Relaxed structures from a DFT study of an O vacancy in a stack of amorphous Al2O3 between Mo(110) electrodes

They can include metastable forms and reference structures, such as a clean host or a free molecule. Learned potentials proposed many of the starting structures, and made any amorphous part.

A periodic cell (Al66Mo80O98), relaxed in HSE06:
244
Lattice="10.3305 0 0 -0.961 10.8722 0 0.2817 -0.5914 27.2371" pbc="T T T"
Mo 5.827 7.619 0.03
Mo 0.597 9.004 0.026
Mo 1.256 0.724 0.077
Mo 8.935 1.426 0.116
Mo 3.632 2.809 0.121
Mo 8.721 4.206 0.057
Mo 6.101 4.961 0.137
Mo 0.824 6.144 0.112
Mo 8.55 6.864 0.137
Mo 3.226 8.227 0.072
Mo 8.296 9.575 0.086
Mo 5.46 10.535 0.093
Mo 7.754 0.492 2.229
Mo 5.087 1.162 2.213
Mo 2.474 1.819 2.199
Mo -0.152 2.499 2.228
Mo 7.504 3.163 2.234
Mo 4.875 3.878 2.204
Mo 2.249 4.522 2.222
Mo -0.349 5.162 2.23
Mo 7.291 5.929 2.246
Mo 4.619 6.582 2.239
Mo 1.988 7.209 2.223
Mo -0.645 7.917 2.244
Mo 7.015 8.635 2.179
Mo 4.364 9.312 2.198
Mo 1.748 9.957 2.187
Mo -0.874 10.638 2.255
Mo 3.911 0.114 4.431
Mo 6.313 2.151 4.436
Mo 3.668 2.81 4.428
Mo 1.044 3.482 4.433
Mo 8.72 4.182 4.446
Mo 6.067 4.859 4.449
Mo 3.43 5.525 4.441
Mo 0.789 6.221 4.429
Mo 8.477 6.899 4.413
Mo 3.183 8.274 4.447
Mo 5.592 10.303 4.43
Mo 1.282 0.755 4.454
Mo 8.956 1.462 4.452
Mo 5.817 7.594 4.459
Mo 0.568 8.915 4.469
Mo 8.226 9.626 4.466
Mo 5.132 1.085 6.635
Mo 10.159 2.472 6.649
Mo 2.216 4.52 6.617
Mo -0.399 5.165 6.613
Mo 4.619 6.62 6.64
Mo 7.008 8.611 6.641
Mo 7.742 0.433 6.698
Mo 2.482 1.795 6.674
Mo 7.556 3.149 6.663
Mo 4.883 3.832 6.69
Mo 7.272 5.86 6.656
Mo 1.99 7.191 6.717
Mo 9.684 7.9 6.681
Mo 4.372 9.269 6.694
Mo 1.752 9.913 6.69
Mo 9.44 10.637 6.655
Mo 5.974 4.909 8.747
Mo 8.476 6.856 8.715
Mo 3.867 0.051 8.83
Mo 9.141 1.481 8.793
Mo 3.736 2.722 8.765
Mo 5.787 7.498 8.775
Mo 0.511 8.956 8.787
Mo 1.358 0.693 8.862
Mo 6.301 2.113 8.94
Mo 0.93 3.621 8.852
Mo 8.714 4.188 8.871
Mo 3.384 5.362 8.887
Mo 0.7 6.253 8.915
Mo 3.211 8.191 8.927
Mo 5.637 10.39 8.908
Mo 8.227 9.599 8.968
O 7.04 3.793 10.092
O 2.616 3.83 10.167
O 9.759 3.001 10.283
O 1.22 7.645 10.407
O 4.576 7.876 10.578
O 2.966 10.536 10.918
Al 7.91 0.561 10.958
O 1.201 1.063 11.023
Al 4.96 1.167 11.052
Al 4.633 6.157 11.134
Al 9.491 10.486 11.066
Al 7.979 8.02 11.164
Al 5.284 9.164 11.575
Al 2.615 3.317 11.841
Al 7.077 3.989 11.85
Al 2.558 0.285 11.909
O 3.518 1.874 11.883
O 6.162 5.507 11.907
O 7.906 2.178 11.976
Al 0.622 8.024 12.035
Al 9.695 3.103 12.139
O 0.444 9.735 12.107
O 9.18 0.037 12.291
O 8.684 4.567 12.344
O 9.315 7.345 12.343
O 6.607 8.119 12.387
O 1.033 3.696 12.505
O 5.725 0.887 12.75
O 4.329 6.684 12.934
O 4.091 9.266 12.963
O 3.322 4.05 13.331
Al 6.102 6.598 13.297
O 6.262 3.419 13.397
Al 8.993 5.928 13.359
Al 6.988 1.84 13.481
O 1.614 7.64 13.532
O 2.98 0.17 13.74
Al 3.387 7.888 13.75
Al 4.72 -0.087 13.781
Al 9.377 0.661 13.9
O 9.53 2.419 13.906
Al 1.681 4.315 14.116
Al 4.771 3.731 14.279
O 0.073 5.504 14.312
O 7.54 6.229 14.361
O 7.723 0.707 14.634
O 0.237 -0.131 14.913
O 5.286 5.335 15.021
Al 1.087 6.755 15.038
Al 2.01 -0.047 15.21
O 2.44 5.641 15.185
O 1.248 3.154 15.31
O 4.702 2.452 15.42
O 4.37 10.482 15.36
O 3.854 7.861 15.488
Al 9.808 3.231 15.612
O 8.126 3.854 15.901
Al 6.954 5.356 15.911
Al 3.957 6.159 15.9
O 1.767 9.378 15.925
Al 6.917 -0.094 16.105
O 2.218 1.221 16.396
O 7.442 9.742 16.445
Al 9.845 -0.136 16.567
O 0.473 7.066 16.647
O 9.713 1.674 16.748
Al 3.512 9.485 16.719
Al 3.875 1.727 16.756
O 6.639 6.815 17.088
Al 1.537 2.79 17.191
O 0.329 4.158 17.215
O 6.871 1.25 17.276
Al 7.255 2.978 17.292
O 6.23 4.369 17.317
Al 0.922 8.621 17.43
O 5.248 9.554 17.506
O -0.256 9.945 17.48
O 4.346 0.298 17.625
O 4.087 5.844 17.579
Al 6.708 8.526 17.577
O 3.217 2.949 17.902
Al 0.211 5.752 17.929
O 2.584 8.71 18.179
Al 5.802 5.734 18.382
Al 9.537 1.847 18.527
Al 5.792 0.419 18.706
O 8.322 3.06 18.725
O 9.044 5.801 18.742
O 9.352 0.17 18.985
O 0.809 2.317 19.011
O 1.543 6.24 19.073
Al 3.318 6.27 19.072
O 0.172 8.326 19.125
O 7.274 8.56 19.246
O 5.447 2.128 19.331
Al -0.516 9.933 19.345
Al 3.955 3.044 19.54
O 4.987 7.001 19.55
Al 2.341 9.761 19.648
Al 8.316 4.575 19.69
O 1.898 0.001 19.799
O 6.585 4.973 19.87
O 3.489 4.712 19.968
O 3.933 10.291 19.99
O 7.072 0.463 20.17
Al 7.411 10.11 20.296
Al 0.895 7.335 20.433
Al 1.479 1.586 20.473
Al 6.342 7.629 20.56
O 3.094 2.111 20.844
Al 6.364 1.999 20.92
O 1.902 8.733 20.998
O 9.054 9.938 21.08
O 9.389 4.76 21.209
O 7.798 2.839 21.404
O 6.295 9.173 21.403
O 5.235 3.36 21.492
Al 4.814 10.157 21.506
Al 3.127 5.12 21.651
O 2.033 6.446 21.655
O 7.217 6.496 21.669
O -0.4 7.554 21.676
Al 6.095 4.917 21.78
O 0.396 2.047 21.889
Al 9.323 3.197 22.08
O 4.614 5.904 22.129
Al 8.914 6.228 22.072
O 5.45 0.928 22.231
Al 3.994 2.48 22.383
Al 2.571 7.976 22.498
O 3.982 9.014 22.557
Al -0.468 9.176 22.561
O 2.783 3.822 22.753
O 1.343 -0.197 23.418
Al 0.592 1.398 23.637
O 6.122 4.655 23.656
O 1.214 8.389 23.708
O 8.396 8.958 23.659
O 9.261 3.567 23.793
O 8.837 6.191 23.833
Al 4.844 6.002 23.926
O 9.21 1.02 24.029
O 5.94 7.419 24.01
O 5.757 10.257 24.015
Al 5.478 0.743 24.149
O 4.339 2.199 24.097
O 3.375 7.21 24.111
Al 7.663 7.425 24.293
Al 4.652 8.775 24.259
Al 7.476 10.341 24.309
Al 2.33 3.993 24.509
O 1.143 5.395 24.525
O 1.401 2.505 24.738
O 6.699 1.995 24.763
Al 1.472 9.939 24.787
O 3.313 10.276 24.755
Al 5.471 3.465 24.885
Al 9.701 4.966 24.914
Al 8.44 2.436 24.996
O 3.935 4.745 24.953
Al 1.753 7.07 24.996
O 7.788 7.48 26.052
O 4.986 8.427 26.066
O 7.522 10.171 26.055
Mo 4.15 -0.347 27.142
Mo 1.264 2.82 27.117
Mo 6.571 1.686 27.223
Mo 3.777 4.999 27.172

A periodic cell (Al66Mo80O98), relaxed in HSE06:
244
Lattice="10.3305 0 0 -0.961 10.8722 0 0.2817 -0.5914 27.2371" pbc="T T T"
Mo 5.823 7.629 0.01
Mo 3.223 8.208 0.049
Mo 8.317 9.548 0.038
Mo 1.26 0.722 0.069
Mo 8.946 1.403 0.096
Mo 3.642 2.801 0.111
Mo 8.739 4.193 0.06
Mo 6.098 4.961 0.135
Mo 0.827 6.135 0.1
Mo 8.549 6.854 0.103
Mo 5.459 10.536 0.077
Mo 7.037 8.641 2.148
Mo 7.783 0.502 2.204
Mo 5.109 1.181 2.212
Mo 2.5 1.819 2.175
Mo -0.128 2.51 2.218
Mo 7.53 3.168 2.222
Mo 4.896 3.889 2.188
Mo 2.276 4.536 2.213
Mo -0.334 5.171 2.203
Mo 7.31 5.936 2.224
Mo 4.641 6.601 2.229
Mo 2.01 7.223 2.192
Mo -0.625 7.92 2.222
Mo 4.381 9.334 2.171
Mo 1.773 9.968 2.174
Mo -0.847 10.645 2.22
Mo 3.934 0.138 4.406
Mo 1.311 0.774 4.445
Mo 8.977 1.472 4.435
Mo 6.339 2.168 4.415
Mo 3.687 2.84 4.439
Mo 1.063 3.484 4.391
Mo 8.744 4.198 4.434
Mo 6.095 4.879 4.435
Mo 3.458 5.541 4.417
Mo 0.823 6.226 4.415
Mo 8.496 6.924 4.384
Mo 5.841 7.616 4.423
Mo 3.208 8.294 4.434
Mo 0.597 8.942 4.426
Mo 8.25 9.644 4.444
Mo 5.613 10.319 4.412
Mo 5.163 1.122 6.632
Mo -0.122 2.505 6.647
Mo 7.58 3.202 6.649
Mo -0.353 5.184 6.564
Mo 7.278 5.884 6.619
Mo 4.676 6.628 6.623
Mo -0.598 7.933 6.626
Mo 7.036 8.646 6.627
Mo 4.406 9.303 6.645
Mo -0.855 10.659 6.625
Mo 7.795 0.485 6.669
Mo 2.507 1.829 6.669
Mo 4.922 3.85 6.687
Mo 2.276 4.571 6.654
Mo 2.024 7.245 6.657
Mo 1.78 9.952 6.679
Mo 8.56 6.868 8.6
Mo 3.4 5.445 8.741
Mo 5.788 7.569 8.734
Mo 3.909 0.115 8.804
Mo 9.174 1.467 8.772
Mo 3.754 2.779 8.797
Mo 0.962 3.638 8.847
Mo 8.803 4.226 8.838
Mo 3.22 8.132 8.848
Mo 0.543 8.993 8.76
Mo 1.377 0.718 8.891
Mo 6.283 2.12 8.911
Mo 6.015 4.946 8.857
Mo 0.686 6.288 8.927
Mo 8.275 9.635 8.927
Mo 5.654 10.417 8.89
O 7.198 3.715 9.972
O 9.814 3.05 10.242
O 2.714 4.026 10.196
O 1.39 7.688 10.359
O 4.474 7.787 10.743
O 3.995 -0.214 10.978
Al 7.861 0.486 11.021
O 1.19 0.994 10.994
Al 8.395 7.747 10.986
Al 4.992 1.411 11.123
Al 9.491 10.417 11.129
O 5.614 5.088 11.228
Al 4.469 9.548 11.173
Al 6.95 4.015 11.735
Al 5.456 6.709 11.732
O 3.467 1.964 11.892
O 8.024 2.15 11.857
Al 2.603 3.449 11.862
Al 2.556 0.345 11.956
O 7.056 7.395 12.069
Al 0.889 8.014 12.06
O 0.532 9.712 12.12
Al 9.589 3.179 12.159
O 8.565 4.7 12.163
O 9.072 -0.196 12.295
O 9.616 7.293 12.314
O 0.975 3.646 12.525
O 5.873 1.048 12.714
O 4.036 9.493 12.938
O 6.316 3.471 13.346
Al 9.019 5.921 13.335
O 3.282 4.148 13.362
O 5.051 7.089 13.431
O 1.918 7.617 13.511
Al 7.415 2.007 13.553
O 2.962 0.236 13.735
Al 4.769 0.272 13.857
Al 6.803 7.696 13.856
Al 3.659 8.081 13.87
O 9.047 2.811 13.973
Al 7.868 10.149 13.986
Al 4.79 3.693 14.23
Al 1.607 4.331 14.168
O 0.176 5.599 14.236
O 7.689 6.242 14.483
O 7.709 0.582 14.636
O 9.459 10.517 14.885
Al 1.224 6.806 15.035
Al 1.868 -0.132 15.066
O 4.561 2.145 15.088
O 1.032 3.132 15.27
O 5.195 5.062 15.303
O 2.433 5.571 15.326
O 4.359 10.423 15.344
Al 9.578 3.254 15.64
O 3.768 7.866 15.627
O 1.658 9.359 15.895
Al 6.847 5.42 16.042
Al 3.965 6.121 16.014
Al 6.874 -0.039 16.137
O 7.94 3.902 16.165
O 2.047 1.137 16.273
Al 9.844 -0.06 16.558
Al 3.727 1.619 16.553
O 7.404 9.875 16.585
O 0.487 7.062 16.651
Al 3.489 9.465 16.65
O 9.724 1.717 16.848
O 6.639 6.992 16.848
Al 1.374 2.713 17.072
O 0.229 4.134 17.247
O 6.744 1.321 17.268
Al 0.834 8.649 17.384
O 4.221 0.281 17.549
Al 7.054 3.042 17.528
Al 6.667 8.542 17.595
O 5.182 9.594 17.561
O -0.353 9.955 17.577
O 3.138 2.884 17.692
O 6.071 4.463 17.658
O 3.984 6.119 17.729
Al 0.339 5.724 17.915
O 2.604 8.649 18.102
Al 9.509 1.909 18.643
Al 5.67 0.36 18.66
O 8.271 3.133 18.86
Al 5.251 5.447 18.887
O 9.358 5.927 19.036
O 1.666 6.187 19.035
Al 3.223 7.139 18.965
O 0.826 2.304 19.076
O 9.336 0.254 19.165
O 0.361 8.429 19.203
O 5.451 2.128 19.313
Al 3.879 2.904 19.316
O 7.284 8.565 19.272
Al -0.592 9.928 19.431
Al 2.174 9.637 19.649
Al 8.327 4.72 19.684
O 4.925 7.11 19.72
O 3.891 4.577 19.869
O 1.842 -0.082 20.031
O 3.722 10.304 19.957
O 6.898 0.319 20.065
O 6.638 5.118 20.087
Al 7.35 10.134 20.344
Al 0.852 7.081 20.373
Al 1.503 1.583 20.539
Al 6.391 7.637 20.606
O 2.355 8.174 20.629
O 3.154 2.114 20.754
Al 6.434 1.898 20.909
O 8.988 9.828 21.14
O 9.139 4.616 21.323
O 6.234 9.184 21.438
Al 4.697 10.097 21.415
O 8.03 2.146 21.494
Al 3.193 5.019 21.466
O -0.365 7.48 21.64
O 5.537 3.292 21.667
O 1.907 6.157 21.716
Al 6.125 4.967 21.914
O 7.238 6.609 21.871
O 0.505 2.031 21.984
Al 9.308 3.023 22.126
Al 8.935 6.179 22.126
O 5.37 0.852 22.201
O 4.575 5.863 22.163
Al 4.129 2.422 22.31
Al 2.64 7.729 22.412
O 3.895 8.975 22.541
O 2.888 3.746 22.644
Al -0.497 9.092 22.591
O 1.338 -0.275 23.454
O 1.223 8.319 23.536
Al 0.637 1.334 23.691
O 8.372 8.895 23.672
O 9.238 3.511 23.819
O 6.137 4.718 23.772
O 8.881 6.162 23.879
Al 4.782 5.981 23.976
O 5.865 7.408 24.036
O 5.742 10.236 24.026
Al 5.473 0.714 24.12
O 9.255 0.965 24.091
O 4.356 2.173 24.075
O 3.331 7.151 24.11
Al 7.602 7.349 24.229
Al 4.613 8.776 24.234
Al 7.466 10.297 24.294
Al 2.349 3.947 24.352
O 1.146 5.32 24.514
Al 1.49 9.821 24.737
O 6.699 1.966 24.766
O 1.442 2.487 24.754
O 3.302 10.247 24.751
Al 5.459 3.427 24.888
Al 9.711 4.902 24.919
Al 1.681 7.035 24.932
Al 8.442 2.379 25.005
O 3.891 4.682 24.951
O 7.764 7.446 26.012
O 7.518 10.151 26.049
O 4.959 8.443 26.061
Mo 4.164 -0.356 27.118
Mo 1.281 2.808 27.101
Mo 3.776 4.991 27.149
Mo 6.573 1.686 27.208
Mo 0.882 8.401 27.198

A periodic cell (Al66Mo80O99), relaxed in HSE06:
245
Lattice="10.3305 0 0 -0.961 10.8722 0 0.2817 -0.5914 27.2371" pbc="T T T"
Mo 5.819 7.612 0.022
Mo 0.589 8.987 0.019
Mo 1.248 0.715 0.073
Mo 8.934 1.405 0.106
Mo 3.629 2.795 0.11
Mo 8.72 4.189 0.059
Mo 6.094 4.951 0.143
Mo 0.82 6.124 0.102
Mo 8.542 6.845 0.121
Mo 3.216 8.208 0.061
Mo 8.306 9.558 0.063
Mo 5.447 10.53 0.083
Mo 7.757 0.489 2.215
Mo 5.088 1.167 2.216
Mo 2.479 1.809 2.176
Mo -0.154 2.497 2.22
Mo 7.509 3.157 2.228
Mo 4.879 3.873 2.197
Mo 2.256 4.522 2.216
Mo -0.352 5.159 2.213
Mo 7.296 5.923 2.236
Mo 4.626 6.584 2.233
Mo 1.994 7.206 2.203
Mo -0.643 7.909 2.233
Mo 7.02 8.629 2.163
Mo 4.368 9.318 2.18
Mo 1.75 9.953 2.181
Mo -0.876 10.638 2.237
Mo 3.909 0.119 4.41
Mo 1.28 0.762 4.445
Mo 8.947 1.458 4.449
Mo 6.316 2.148 4.424
Mo 3.659 2.822 4.438
Mo 1.034 3.471 4.397
Mo 8.717 4.18 4.438
Mo 6.072 4.856 4.441
Mo 3.434 5.52 4.421
Mo 0.794 6.212 4.421
Mo 8.467 6.907 4.396
Mo 5.818 7.593 4.431
Mo 3.186 8.271 4.436
Mo 0.566 8.927 4.436
Mo 8.216 9.622 4.448
Mo 5.591 10.298 4.416
Mo 5.127 1.083 6.629
Mo 2.241 4.544 6.641
Mo -0.393 5.172 6.571
Mo 7.256 5.858 6.63
Mo 4.654 6.592 6.627
Mo -0.637 7.913 6.646
Mo 7.005 8.633 6.641
Mo 4.375 9.277 6.645
Mo -0.885 10.65 6.642
Mo 7.766 0.461 6.686
Mo 2.473 1.805 6.656
Mo 10.153 2.503 6.655
Mo 7.542 3.175 6.663
Mo 4.894 3.824 6.686
Mo 1.984 7.223 6.654
Mo 1.752 9.913 6.671
Mo 8.516 6.849 8.624
Mo 1.292 0.674 8.745
Mo 3.374 5.423 8.723
Mo 5.759 7.523 8.736
Mo 3.844 0.045 8.812
Mo 9.114 1.4 8.817
Mo 3.718 2.734 8.777
Mo 0.961 3.645 8.831
Mo 8.795 4.217 8.85
Mo 3.171 8.096 8.827
Mo 0.505 8.967 8.785
Mo 6.234 2.063 8.909
Mo 5.999 4.884 8.899
Mo 0.669 6.263 8.922
Mo 5.594 10.391 8.94
Mo 8.234 9.624 8.954
O 7.213 3.601 9.962
O 9.818 3.008 10.192
O 2.75 4.027 10.17
O 1.332 7.691 10.372
O 4.392 7.668 10.675
Al 4.786 1.322 11.035
Al 8.307 7.722 11.033
O 2.807 10.614 11.018
Al 4.249 9.449 11.089
O 5.641 4.889 11.24
Al 9.28 10.574 11.236
Al 7.446 0.473 11.336
Al 5.375 6.54 11.606
O 0.686 1.254 11.785
Al 7.066 3.852 11.751
O 3.346 1.958 11.872
Al 2.711 3.55 11.862
O 8.047 2.098 11.983
Al 2.328 0.45 12.075
Al 9.901 2.894 12.111
O 6.962 7.234 12.054
Al 0.785 8.058 12.051
O 0.381 9.758 12.053
O 8.652 4.56 12.176
O 9.542 7.27 12.348
O 7.832 10.496 12.329
O 5.821 0.812 12.476
O 1.103 3.848 12.489
O 3.959 9.3 12.874
Al 9.058 5.802 13.315
O 4.889 6.87 13.31
O 6.416 3.385 13.422
O 3.42 4.16 13.367
O 1.804 7.613 13.499
Al 4.79 0.023 13.716
O 2.985 0.196 13.749
Al 7.731 2.219 13.79
Al 6.592 7.344 13.79
Al 3.573 7.923 13.848
O 9.398 2.755 13.969
Al 7.859 10.258 14.065
Al 1.718 4.359 14.153
Al 4.883 3.693 14.279
O 0.147 5.531 14.325
O 6.906 8.874 14.4
O 7.697 6.125 14.499
O 7.74 0.701 14.708
O 9.483 10.521 14.884
Al 1.153 6.812 15.045
Al 1.925 -0.15 15.129
O 2.47 5.657 15.243
O 4.645 2.298 15.269
O 1.271 3.152 15.302
O 5.3 5.139 15.254
O 4.341 10.435 15.308
Al 9.821 3.299 15.64
O 3.865 7.838 15.605
O 1.691 9.282 15.866
O 8.055 3.727 15.976
Al 6.962 5.284 16
Al 4.001 6.101 15.964
Al 6.872 -0.119 16.124
O 2.136 1.118 16.326
Al 9.901 -0.059 16.578
Al 3.808 1.636 16.627
O 0.463 7.055 16.654
Al 3.488 9.433 16.694
O 7.464 9.905 16.679
O 9.838 1.721 16.829
Al 1.483 2.714 17.13
O 0.304 4.153 17.199
O 6.648 6.821 17.154
O 6.802 1.23 17.305
Al 7.214 2.925 17.407
Al 0.874 8.619 17.43
O 6.288 4.369 17.492
O 5.21 9.523 17.494
O -0.264 9.974 17.545
O 4.304 0.269 17.58
Al 6.713 8.554 17.608
O 4.112 5.839 17.658
O 3.188 2.882 17.793
Al 0.238 5.748 17.912
O 2.535 8.711 18.16
Al 5.81 5.763 18.461
Al 9.586 1.873 18.608
Al 5.731 0.394 18.69
O 8.326 3.041 18.806
O 9.097 5.823 18.774
O 9.382 0.236 19.144
O 0.853 2.364 19.075
O 1.552 6.213 19.087
Al 3.323 6.248 19.127
O 0.162 8.319 19.15
O 5.429 2.131 19.343
O 7.254 8.577 19.297
Al 3.896 2.994 19.429
Al -0.536 9.925 19.396
O 4.978 6.995 19.645
Al 2.285 9.715 19.645
Al 8.331 4.603 19.668
O 1.88 -0.019 19.865
O 3.514 4.654 19.973
O 6.628 5.005 19.969
O 3.863 10.271 19.977
O 6.984 0.394 20.152
Al 7.399 10.133 20.347
Al 0.878 7.293 20.43
Al 1.504 1.579 20.51
Al 6.348 7.656 20.617
O 3.133 2.109 20.822
Al 6.375 1.963 20.923
O 1.895 8.676 21.003
O 9.041 9.873 21.137
O 9.285 4.684 21.246
O 7.887 2.504 21.512
O 6.284 9.193 21.467
Al 4.773 10.144 21.47
O 5.347 3.337 21.592
Al 3.128 5.055 21.653
O 2.038 6.388 21.655
O -0.394 7.486 21.695
Al 6.09 4.944 21.825
O 7.203 6.539 21.766
O 0.458 2.026 21.948
Al 9.331 3.11 22.105
Al 8.899 6.184 22.096
O 5.385 0.891 22.241
O 4.587 5.866 22.172
Al 4.048 2.433 22.366
Al 2.573 7.927 22.489
O 3.966 8.992 22.558
Al -0.465 9.118 22.58
O 2.797 3.759 22.757
O 1.351 -0.241 23.454
Al 0.615 1.357 23.667
O 6.141 4.684 23.72
O 1.205 8.343 23.704
O 8.396 8.919 23.683
O 9.276 3.536 23.814
O 8.845 6.157 23.858
Al 4.825 5.992 23.959
O 5.916 7.412 24.034
O 5.749 10.247 24.045
Al 5.471 0.724 24.148
O 9.233 0.983 24.066
O 4.342 2.186 24.117
O 3.364 7.192 24.131
Al 7.644 7.384 24.273
Al 4.643 8.767 24.253
Al 7.474 10.308 24.303
Al 2.341 3.947 24.495
O 1.152 5.351 24.535
O 6.698 1.976 24.779
O 1.407 2.472 24.786
Al 1.475 9.891 24.783
O 3.304 10.255 24.769
Al 5.476 3.448 24.882
Al 9.708 4.933 24.915
Al 8.444 2.401 24.988
O 3.922 4.72 24.966
Al 1.738 7.038 24.989
O 7.774 7.456 26.044
O 4.977 8.422 26.073
O 7.516 10.155 26.058
Mo 4.147 -0.358 27.124
Mo 1.261 2.801 27.1
Mo 6.565 1.681 27.214
Mo 3.771 4.985 27.157
